Relaxed structures: I4/mmm Cs2HgO2(001) on Fd-3m ZnGa2O4(100)

2 cells of Cs2HgO2(001) on 1 of ZnGa2O4(100), with [110] along [011]; the film is strained by −4.5% and −4.5% in the plane and +4.2% along its normal. The learned potential PET-MAD placed the film on the substrate, for up to three pairs of terminations. DFT then relaxed up to 6 Å on each side of the interface, with the rest of the substrate held and the rest of the film rigid, and the same atoms of each slab alone.

The interface (12 Cs, 18 Ga, 6 Hg, 48 O and 9 Zn atoms), relaxed in r2SCAN+rVV10:
93
Lattice="5.8848 0 0 0 5.8848 0 0 0 56" pbc="T T F"
O 1.332 3.342 7.253
O 4.409 5.254 7.641
Ga 5.814 4.226 7.725
Zn 2.412 2.984 8.72
Ga 4.343 5.882 9.442
O 5.83 1.241 9.57
O 2.846 1.336 9.659
O 0.041 4.487 9.657
O 2.821 4.586 9.796
Ga 1.335 0.024 9.886
Zn 5.871 2.815 10.723
O 4.246 0.009 11.602
O 1.597 0.03 11.765
Ga 2.969 1.47 11.754
O 1.618 2.926 11.839
O 4.271 2.94 11.838
Ga 2.954 4.426 11.755
Zn 5.804 0 12.799
O 2.942 1.605 13.733
O 2.942 4.279 13.733
Ga 1.471 2.942 13.828
Ga 4.414 2.942 13.828
O 0 1.605 13.924
O 0 4.279 13.924
Zn 2.942 0 14.869
O 1.337 2.942 15.814
O 4.548 2.942 15.814
Ga 0 1.471 15.909
Ga 0 4.414 15.909
O 1.337 0 16.004
O 4.548 0 16.004
Zn 2.942 2.942 16.949
O 0 1.337 17.895
O 0 4.548 17.895
Ga 1.471 0 17.99
Ga 4.414 0 17.99
O 2.942 1.337 18.085
O 2.942 4.548 18.085
Zn 0 2.942 19.03
O 1.605 0 19.975
O 4.279 0 19.975
Ga 2.942 1.471 20.07
Ga 2.942 4.414 20.07
O 1.605 2.942 20.165
O 4.279 2.942 20.165
Zn 5.883 5.816 21.097
O 2.951 1.609 22.069
O 5.874 1.604 22.125
Ga 1.462 2.958 22.138
Ga 4.419 2.961 22.142
O 2.945 4.271 22.06
O 5.878 4.256 22.291
Zn 2.996 5.844 23.221
Ga 0.003 1.334 24.001
O 1.306 2.84 24.103
O 4.574 2.851 24.189
O 1.357 0.021 24.322
O 4.611 5.874 24.317
Ga 0.012 4.398 24.405
Zn 2.943 2.251 24.991
O 0.365 4.444 26.268
O 2.552 1.302 26.526
Ga 1.484 5.785 26.584
Cs 4.377 5.738 28.315
O 1.424 5.668 28.517
Cs 1.161 2.791 28.561
O 4.073 2.824 29.254
Hg 1.502 5.747 30.525
Hg 4.265 2.835 31.172
O 1.5 5.786 32.474
O 4.422 2.839 33.143
Cs 1.453 2.837 33.431
Cs 4.395 5.779 33.431
Cs 4.394 2.836 35.927
Cs 1.452 5.778 35.927
O 1.451 2.833 36.494
O 4.393 5.776 36.494
Hg 1.451 2.835 38.48
Hg 4.394 5.777 38.48
O 1.451 2.835 40.464
O 4.393 5.777 40.464
Cs 4.395 2.837 41.03
Cs 1.453 5.779 41.03
Cs 1.452 2.836 43.526
Cs 4.394 5.778 43.526
O 4.393 2.833 44.093
O 1.451 5.776 44.093
Hg 4.396 2.836 46.064
Hg 1.453 5.778 46.064
O 4.402 2.838 48.03
O 1.459 5.78 48.03
Cs 1.458 2.839 48.752
Cs 4.4 5.782 48.752

The strained slab of I4/mmm Cs2HgO2(001) alone (12 Cs, 6 Hg and 12 O atoms), relaxed in r2SCAN+rVV10:
30
Lattice="5.8848 0 0 0 5.8848 0 0 0 33.6" pbc="T T F"
Cs 1.469 2.832 6.599
Cs 4.41 5.775 6.597
O 4.413 2.831 7.25
O 1.471 5.773 7.251
Hg 4.407 2.83 9.217
Hg 1.464 5.772 9.217
O 4.401 2.829 11.183
O 1.458 5.771 11.183
Cs 1.461 2.829 11.77
Cs 4.403 5.771 11.77
Cs 4.402 2.828 14.266
Cs 1.459 5.77 14.266
O 1.459 2.825 14.833
O 4.401 5.767 14.833
Hg 1.459 2.826 16.819
Hg 4.402 5.769 16.819
O 1.459 2.827 18.803
O 4.401 5.769 18.803
Cs 4.403 2.829 19.369
Cs 1.461 5.771 19.369
Cs 1.459 2.828 21.865
Cs 4.402 5.77 21.865
O 4.401 2.825 22.432
O 1.459 5.767 22.432
Hg 4.404 2.827 24.403
Hg 1.461 5.77 24.403
O 4.41 2.829 26.369
O 1.467 5.772 26.369
Cs 1.466 2.831 27.091
Cs 4.408 5.773 27.091

The interface (12 Cs, 18 Ga, 6 Hg, 48 O and 9 Zn atoms), relaxed in r2SCAN+rVV10:
93
Lattice="5.8848 0 0 0 5.8848 0 0 0 56" pbc="T T F"
O 1.43 2.676 6.83
O 4.224 3.878 6.849
Ga 5.842 3.439 7.192
Zn 2.922 2.997 7.885
O 0.058 4.543 8.938
O 5.827 1.24 8.987
O 2.95 1.308 9.111
Ga 4.431 5.833 9.136
Ga 1.42 0.058 9.19
O 2.896 4.616 9.194
Zn 0.006 2.873 10.116
O 1.605 0.027 11.123
Ga 2.963 1.48 11.148
O 4.273 5.873 11.095
O 1.61 2.937 11.245
O 4.279 2.945 11.242
Ga 2.927 4.418 11.167
Zn 5.872 0.001 12.231
O 2.942 1.605 13.143
O 2.942 4.279 13.143
Ga 1.471 2.942 13.238
Ga 4.414 2.942 13.238
O 0 1.605 13.333
O 0 4.279 13.333
Zn 2.942 0 14.278
O 1.337 2.942 15.224
O 4.548 2.942 15.224
Ga 0 1.471 15.319
Ga 0 4.414 15.319
O 1.337 0 15.414
O 4.548 0 15.414
Zn 2.942 2.942 16.359
O 0 1.337 17.304
O 0 4.548 17.304
Ga 1.471 0 17.399
Ga 4.414 0 17.399
O 2.942 1.337 17.494
O 2.942 4.548 17.494
Zn 0 2.942 18.439
O 1.605 0 19.385
O 4.279 0 19.385
Ga 2.942 1.471 19.48
Ga 2.942 4.414 19.48
O 1.605 2.942 19.575
O 4.279 2.942 19.575
Zn 0.002 5.884 20.485
O 2.941 1.609 21.477
O 2.942 4.274 21.477
O 0.002 1.6 21.633
Ga 1.472 2.942 21.567
Ga 4.409 2.941 21.559
O 0 4.283 21.633
Zn 3.004 5.884 22.578
Ga 5.866 1.435 23.57
O 1.272 2.941 23.582
O 4.572 2.941 23.58
Ga 5.864 4.447 23.57
O 4.604 -0.001 23.794
O 1.343 5.881 23.839
Zn 2.949 2.939 24.792
Ga 2.592 5.88 25.408
O 2.816 1.565 26.046
O 2.855 4.317 26.048
Cs 1.679 2.917 28.568
Cs 4.526 5.852 28.558
O 4.591 2.912 29.445
O 1.614 5.859 29.407
Hg 1.585 5.839 31.348
Hg 4.556 2.894 31.383
O 1.568 5.821 33.32
O 4.518 2.878 33.354
Cs 1.577 2.882 33.859
Cs 4.519 5.825 33.859
Cs 4.518 2.881 36.355
Cs 1.576 5.824 36.355
O 1.575 2.879 36.922
O 4.518 5.821 36.922
Hg 1.575 2.88 38.908
Hg 4.518 5.823 38.908
O 1.575 2.881 40.892
O 4.518 5.823 40.892
Cs 4.519 2.882 41.458
Cs 1.577 5.825 41.458
Cs 1.576 2.881 43.954
Cs 4.518 5.824 43.954
O 4.518 2.879 44.521
O 1.575 5.821 44.521
Hg 4.52 2.881 46.492
Hg 1.578 5.824 46.492
O 4.526 2.883 48.458
O 1.584 5.826 48.458
Cs 1.582 2.885 49.18
Cs 4.525 5.827 49.18
